Relaxed point defects in Sb8Se9S3 (P-1)

Each is one defect in a periodic cell, named by the atoms that it adds and removes. Nearby atoms may have rearranged, and its site needn't be the most stable one. Unless it was free, the lattice is the bulk crystal's, which may come from another functional.

One interstitial Ni atom (NiS12Sb32Se36, charge +2), loosely relaxed in r2SCAN+rVV10:
81
Lattice="3.9864 -0.0752 11.9269 7.8904 11.5431 -0.0121 -7.9058 11.5371 0.0012" pbc="T T T"
Sb 2.896 9.67 0.249
Sb -1.004 21.132 0.286
Sb -4.885 9.639 0.381
Sb -0.983 9.662 0.369
S 2.96 4.558 0.499
S 2.974 15.957 0.513
Se -0.984 4.365 0.562
Se -0.983 15.845 0.591
S -6.908 10.906 1.342
S 0.975 10.898 1.369
Se 4.931 10.974 1.481
Sb -2.994 6.117 1.624
Se -2.97 11.076 1.629
Sb -3.074 17.699 1.613
Sb 0.987 6.326 1.677
Sb 0.998 17.823 1.707
Se 2.964 8.092 2.428
Se -0.996 19.594 2.417
Se -1.045 8.053 2.467
Se 2.959 19.607 2.507
Se 1.004 2.174 3.525
Se 0.963 13.732 3.511
Se 4.969 13.676 3.483
Se -2.946 14.227 3.756
Sb 2.96 11.887 4.23
Se -1.015 5.1 4.342
Sb 6.888 11.803 4.254
Sb -4.867 12.224 4.322
Sb -1.055 12.207 4.338
Se -0.803 16.767 4.327
Se 2.813 5.207 4.366
Se 3.022 16.597 4.385
Ni -2.937 16.175 5.1
Se 0.849 10.083 5.343
S 4.934 10.122 5.34
Se 1.14 21.595 5.313
S -2.946 9.886 5.618
Sb 4.964 15.274 5.62
Sb 0.935 3.931 5.676
Sb 1.024 15.461 5.681
Sb 2.847 7.74 5.995
Sb 7.067 7.745 5.965
Sb -1.051 7.75 6.215
Sb 3.054 19.294 6.226
S 6.922 12.739 6.544
Se 2.946 12.933 6.617
S -0.987 12.901 6.729
Se 2.926 1.446 6.836
Se 4.962 6.265 6.838
Sb -2.87 14.541 6.948
Se 1.026 6.368 7.384
Se 0.973 17.921 7.383
Se 4.947 17.85 7.433
Sb 4.97 11.145 7.591
Sb 1.117 10.869 7.81
Sb 8.737 10.901 7.76
Sb -2.963 10.735 7.894
Se 6.83 9.113 8.324
Se 3.051 9.129 8.362
Se -0.919 9.057 8.54
Se 2.887 20.636 8.54
Se 1.041 3.504 9.394
Se 4.99 15.026 9.404
Se 1.004 15.073 9.405
Se 5.023 3.549 9.577
Sb 3.037 16.828 10.136
Sb 2.878 5.436 10.156
Sb 7.104 5.512 10.192
Sb 6.952 16.893 10.2
Se 6.96 12.121 10.328
Se -0.939 12.083 10.369
S 3.023 0.641 10.486
S 2.956 12.247 10.501
Se 4.931 7.358 11.239
Se 4.998 18.797 11.249
S 1.021 7.085 11.308
S 1.046 18.678 11.308
Sb 1.055 13.514 11.597
Sb 4.924 13.466 11.55
Sb 8.959 13.498 11.551
Sb 4.958 1.607 11.716

One interstitial Ni atom (NiS12Sb32Se36, charge +4), loosely relaxed in r2SCAN+rVV10:
81
Lattice="3.9864 -0.0752 11.9269 7.8904 11.5431 -0.0121 -7.9058 11.5371 0.0012" pbc="T T T"
Sb 3.108 9.283 0.325
Sb -5.131 9.361 0.315
Sb -1.039 9.664 0.335
Sb -0.981 21.151 0.297
Se -1.051 16.029 0.536
S 2.887 15.958 0.543
Se -1.002 4.239 0.63
S 2.991 4.483 0.569
S -6.9 10.825 1.326
Se 4.914 10.918 1.463
Sb -3.058 6.075 1.646
Se -2.759 11.181 1.631
S 0.505 11.171 1.588
Sb 0.901 6.216 1.734
Sb -3.063 17.761 1.693
Sb 0.928 17.809 1.712
Se -1.086 8.006 2.424
Se -1.016 19.616 2.456
Se 2.983 19.563 2.535
Se 2.845 8.064 2.608
Ni -1.019 12.399 2.661
Se 0.878 13.744 3.311
Se -2.811 13.827 3.336
Se 1.056 2.156 3.383
Se 4.973 13.732 3.374
Sb 3.036 11.965 4.14
Sb 6.901 11.813 4.16
Sb -4.875 12.034 4.171
Se -0.965 16.771 4.304
Se 3.054 5.041 4.414
Se -0.939 5.081 4.397
Se 2.93 16.554 4.365
Sb -0.964 11.537 4.887
Se 1.089 21.597 5.226
S 4.916 10.236 5.286
Se 1.037 9.988 5.394
S -2.87 10.13 5.51
Sb 0.916 15.305 5.543
Sb 1.036 3.676 5.586
Sb 4.941 15.219 5.59
Sb -2.834 15.361 5.613
Sb 6.953 7.764 6.17
Sb 2.994 19.17 6.237
Sb -0.952 7.535 6.266
Sb 3.041 7.638 6.33
S 6.95 12.883 6.398
Se 2.91 13.057 6.502
Se 3.089 1.511 6.56
S -0.942 12.885 6.82
Se 0.979 17.924 7.391
Se 1.06 6.301 7.491
Se 5.038 6.337 7.463
Se 4.939 17.832 7.481
Sb 8.916 11.136 7.602
Sb 5.027 11.239 7.558
Sb 1.063 10.988 7.901
Sb -2.931 11.056 7.877
Se 6.927 9.338 8.334
Se 3.1 9.274 8.442
Se 2.951 20.807 8.389
Se -0.956 9.191 8.491
Se 1.01 15.002 9.286
Se 0.994 3.417 9.407
Se 4.957 14.967 9.361
Se 5.017 3.484 9.456
Sb 2.997 16.643 9.96
Sb 2.948 5.221 10.175
Sb 6.863 5.364 10.247
Sb 7.053 16.849 10.222
Se -0.926 12.085 10.387
Se 6.879 12.051 10.38
S 2.952 12.196 10.414
S 10.881 12.217 10.487
S 1 6.993 11.317
Se 4.927 7.187 11.266
Se 5.043 18.941 11.279
S 8.755 7.423 11.451
Sb 4.902 13.378 11.531
Sb 1.042 13.478 11.49
Sb 4.927 1.874 11.592
Sb 8.886 13.397 11.587

One interstitial Ni atom (NiS12Sb32Se36, charge +1, atomic moments summing to 0.9 μB), loosely relaxed in r2SCAN+rVV10:
81
Lattice="3.9864 -0.0752 11.9269 7.8904 11.5431 -0.0121 -7.9058 11.5371 0.0012" pbc="T T T"
Sb -4.965 9.583 0.313
Sb -0.958 9.582 0.34
Sb 2.925 9.654 0.29
Sb -0.95 21.099 0.314
S 2.973 4.434 0.608
S 2.958 15.993 0.594
Se -0.965 4.309 0.677
Se -0.998 15.834 0.658
S -6.91 10.837 1.367
S 0.98 10.874 1.362
Se -2.978 10.955 1.523
Se 4.942 10.986 1.48
Sb -3.048 6.144 1.689
Sb -2.99 17.674 1.692
Sb 0.936 6.258 1.801
Sb 1 17.795 1.756
Se -1.032 8.043 2.495
Se 2.972 8.124 2.53
Se -1.016 19.574 2.474
Se 2.952 19.6 2.506
Se 0.987 2.14 3.424
Se 0.97 13.737 3.398
Se -2.964 13.757 3.446
Se 4.957 13.754 3.426
Sb 2.956 12.056 4.087
Sb 6.928 11.845 4.189
Sb -4.898 11.893 4.192
Sb -1.074 11.882 4.204
Se -1.007 5.073 4.394
Se -0.98 16.619 4.392
Se 2.966 16.622 4.431
Se 2.951 5.078 4.506
Ni 3.094 9.388 4.54
Se 0.919 9.896 5.276
Se 1 21.531 5.31
S 5.045 9.961 5.361
S -2.948 10.169 5.373
Sb 0.941 3.662 5.608
Sb 0.98 15.288 5.613
Sb 4.926 15.288 5.642
Sb -2.937 15.247 5.657
Sb 6.936 7.733 6.241
Sb -1.036 7.665 6.264
Sb 2.985 19.252 6.325
Sb 2.966 7.574 6.366
Se 2.957 1.475 6.547
S 6.881 12.803 6.452
S -0.951 12.854 6.459
Se 2.965 12.935 6.526
Se 0.911 6.32 7.492
Se 4.991 6.334 7.505
Se 4.912 17.846 7.526
Se 1.01 17.895 7.467
Sb 4.942 11.052 7.624
Sb -2.908 11.159 7.634
Sb 0.998 11.021 7.676
Sb 8.861 11.091 7.677
Se 6.92 9.247 8.432
Se -1.022 9.257 8.414
Se 2.986 20.872 8.447
Se 2.966 9.263 8.48
Se 1.045 3.482 9.449
Se 1.017 15.015 9.432
Se 5.014 3.501 9.472
Se 4.997 15.041 9.465
Sb 3.015 5.271 10.219
Sb 2.987 16.808 10.193
Sb 7.026 5.359 10.299
Sb 7.025 16.906 10.267
Se -0.942 12.085 10.363
Se 6.952 12.098 10.357
S 3.013 0.66 10.502
S 2.991 12.206 10.513
Se 4.962 18.773 11.301
S 1.028 7.081 11.376
Se 4.983 7.245 11.357
S 1.019 18.631 11.397
Sb 4.957 1.887 11.571
Sb 1.047 13.44 11.599
Sb 4.926 13.441 11.568
Sb 8.967 13.413 11.592

One interstitial Ni atom (NiS12Sb32Se36, charge +3, atomic moments summing to 0.8 μB), loosely relaxed in r2SCAN+rVV10:
81
Lattice="3.9864 -0.0752 11.9269 7.8904 11.5431 -0.0121 -7.9058 11.5371 0.0012" pbc="T T T"
Sb 3.122 9.276 0.309
Sb -5.121 9.361 0.321
Sb -1.026 9.68 0.328
Sb -0.97 21.149 0.302
Se -1.051 16.039 0.542
S 2.893 15.964 0.543
Se -0.994 4.257 0.629
S 2.995 4.485 0.571
S -6.893 10.829 1.324
Se 4.924 10.922 1.454
S 0.529 11.2 1.547
Se -2.764 11.198 1.59
Sb -3.054 6.083 1.66
Sb 0.907 6.223 1.74
Sb -3.061 17.743 1.707
Sb 0.931 17.8 1.73
Se -1.077 8.021 2.422
Se -1.015 19.613 2.458
Se 2.983 19.572 2.541
Se 2.849 8.077 2.598
Ni -1.008 12.442 2.605
Se -2.838 13.842 3.289
Se 0.91 13.766 3.266
Se 1.048 2.164 3.385
Se 4.963 13.73 3.39
Sb -4.881 12.023 4.147
Sb 3.013 11.958 4.125
Sb 6.897 11.805 4.183
Se -0.964 16.789 4.316
Se -0.943 5.088 4.413
Se 3.039 5.058 4.433
Se 2.941 16.583 4.399
Sb -0.989 11.419 4.807
S 4.931 10.222 5.308
Se 1.056 21.579 5.257
Se 1.067 9.949 5.422
S -2.925 10.069 5.546
Sb 0.916 15.278 5.501
Sb 1.03 3.674 5.586
Sb 4.94 15.22 5.598
Sb -2.836 15.328 5.565
Sb 6.951 7.762 6.194
Sb -0.951 7.56 6.286
Sb 3.053 7.639 6.348
Sb 2.984 19.185 6.263
S 6.942 12.889 6.408
Se 3.091 1.502 6.537
Se 2.9 13.053 6.486
S -0.956 12.808 6.733
Se 0.974 17.926 7.41
Se 1.059 6.31 7.5
Se 5.041 6.322 7.478
Se 4.939 17.848 7.491
Sb 8.91 11.126 7.62
Sb 5.013 11.227 7.57
Sb 1.055 11.001 7.881
Sb -2.943 11.062 7.863
Se 6.918 9.345 8.36
Se 2.934 20.809 8.422
Se -0.959 9.203 8.495
Se 3.094 9.279 8.458
Se 1.007 15.008 9.287
Se 1.004 3.429 9.414
Se 4.957 14.98 9.36
Se 5.017 3.486 9.457
Sb 2.993 16.644 9.959
Sb 2.958 5.236 10.176
Sb 6.873 5.354 10.241
Sb 7.054 16.859 10.225
Se -0.926 12.088 10.389
Se 6.886 12.072 10.381
S 2.959 12.206 10.395
S 2.997 0.684 10.507
S 1.001 6.998 11.326
Se 4.936 7.19 11.272
Se 5.048 18.932 11.294
S 8.768 7.407 11.461
Sb 4.899 13.377 11.536
Sb 1.047 13.46 11.498
Sb 4.939 1.879 11.596
Sb 8.895 13.407 11.593

One interstitial Ni atom (NiS24Sb64Se72), relaxed in r2SCAN+rVV10:
161
Lattice="11.8845 -0.0722 11.9203 -3.9194 11.462 11.9282 -3.904 -11.6182 11.9391" pbc="T T T"
Sb 2.997 0.376 4.21
Sb -1.011 0.286 4.268
Se 1.006 -1.571 5.351
Sb -0.983 -3.841 6.31
S -0.969 1.322 6.505
Se 2.97 1.468 6.577
Sb 0.977 -0.471 7.713
Sb 4.994 -0.388 7.658
Se -0.989 -2.275 8.476
Se 2.995 -2.225 8.492
Se -2.92 3.447 9.429
Se 1.01 3.426 9.397
Se -2.891 -8.066 9.473
Sb -0.891 5.316 10.247
Sb -0.881 -6.194 10.307
Se -0.962 0.533 10.39
Se 6.965 0.54 10.384
S 3.002 0.643 10.52
Se 4.982 -4.337 11.296
S 1.007 7.035 11.343
Se -2.938 7.182 11.286
S 1.017 -4.456 11.399
Se -2.912 -4.308 11.358
Sb -2.948 -9.649 11.596
Sb -2.987 1.898 11.571
Sb 1.058 1.888 11.596
Sb 4.942 1.894 11.567
Sb -0.971 -1.99 12.235
Sb 6.945 -2.047 12.242
Sb -0.984 9.479 12.243
Sb 3.065 -2.06 12.252
S -0.931 -7.192 12.549
Se 3.003 4.169 12.542
S -0.953 4.301 12.498
S -2.926 -0.771 13.297
S 5.006 -0.798 13.298
S -2.916 10.728 13.315
Se 1.068 -0.662 13.415
Se 8.946 -0.69 13.455
Sb 1.003 -5.47 13.643
Sb 0.944 6.025 13.589
Sb -2.942 -5.351 13.744
Sb 4.999 -5.385 13.682
Sb -2.927 6.13 13.67
Sb 4.971 6.151 13.668
Se 3.009 -3.602 14.413
Se 6.974 -3.598 14.436
Se -0.95 7.919 14.432
Se 2.962 7.905 14.397
Se -0.916 -3.493 14.518
Se 4.983 2.047 15.346
Se -2.999 2.09 15.321
Se 1.093 2.105 15.347
Se -2.927 -9.501 15.368
Se 1.061 -9.446 15.386
Se 8.96 2.104 15.372
Sb -0.951 0.312 15.95
Sb 3.013 0.211 16.136
Sb 7.009 0.291 16.134
Sb -4.975 0.238 16.156
Se -4.891 -6.533 16.328
Se 3.022 -6.524 16.311
Se -4.888 5.035 16.342
Se 3.001 5.025 16.323
Se -0.933 -6.578 16.388
Se 6.981 -6.539 16.37
Se -0.933 4.98 16.365
Se 6.944 4.99 16.366
Ni -0.805 -2.241 16.518
Se -2.981 -1.734 17.228
S 1.128 -1.674 17.309
Se 5.012 -1.648 17.258
S 8.935 -1.494 17.348
S 1.027 10.042 17.351
Sb -2.941 -7.93 17.53
Sb 4.985 -7.903 17.509
Sb -2.93 3.618 17.504
Sb 1.046 3.627 17.537
Sb 4.957 3.624 17.504
Sb 8.932 3.65 17.549
Sb 1.073 -7.896 17.563
Sb -4.944 -3.955 18.223
Sb 3.033 -3.918 18.196
Sb 2.981 7.629 18.224
Sb -0.928 -4.049 18.269
Sb 6.999 -3.9 18.291
Sb -0.925 7.652 18.279
Sb 6.955 7.651 18.277
S 3.018 -10.291 18.433
S -4.871 1.229 18.409
S 2.989 1.189 18.393
Se -0.941 1.284 18.393
Se 6.95 1.392 18.497
Se -3.04 -5.319 19.44
Se 5.025 -5.271 19.417
Se -2.917 6.276 19.409
Se 4.962 6.277 19.396
Se 1.131 -5.317 19.453
Se 8.956 -5.289 19.473
Se 1.03 6.247 19.453
Se 8.876 6.235 19.463
Sb -2.899 -0.596 19.616
Sb 1.035 -0.552 19.56
Sb 4.941 -0.555 19.624
Sb 8.968 -0.467 19.587
Se -4.905 -2.368 20.382
Se -0.933 -2.353 20.403
Se 3.007 -2.378 20.384
Se 6.977 -2.294 20.422
Se 2.991 9.186 20.393
Se 6.975 9.251 20.409
Se 4.981 3.356 21.324
Se 1.103 -8.154 21.375
Se 5.036 -8.156 21.364
Se -2.911 3.377 21.362
Se 1.054 3.394 21.38
Sb -0.919 -6.4 22.099
Sb 6.997 -6.368 22.13
Sb 6.964 5.141 22.09
Sb -0.934 5.16 22.121
Sb 3.113 -6.274 22.188
Sb 3.091 5.254 22.18
Se -4.877 0.446 22.318
Se 2.993 0.448 22.294
S 6.994 -10.974 22.474
S -0.946 0.558 22.462
S 6.952 0.559 22.453
Se 1.051 -4.424 23.219
S 5.006 -4.551 23.298
S 4.999 6.969 23.274
Sb 5.058 -9.728 23.542
Sb -2.878 1.803 23.538
Sb 0.999 1.805 23.501
Sb 5.008 1.798 23.512
Sb -0.882 -2.143 24.203
Sb 2.993 -2.128 24.176
Sb 7.017 -2.129 24.196
Sb 7.029 9.396 24.196
S 3.058 -7.288 24.437
S 3.029 4.246 24.427
Se 7.012 -7.404 24.525
Se -0.929 4.123 24.514
Se 6.977 4.084 24.476
S 1.055 -0.878 25.24
Se -2.887 -0.776 25.393
Se 4.994 -0.765 25.379
Sb 4.933 -5.569 25.54
Sb 4.941 5.96 25.519
Se 6.96 7.828 26.331
Se 3.026 -3.672 26.375
Se 6.944 -3.671 26.355
Se 1.044 1.976 27.282
Se 5.013 2.043 27.308
Sb -0.941 0.136 28.124
Sb 3.05 0.221 28.068
Se 1.077 -1.719 29.206
S 5.01 -1.562 29.259
Sb 5.037 3.588 29.493
Se 3.04 1.321 30.433
Sb 5.088 -0.545 31.5
Sb 1.055 -0.623 31.569
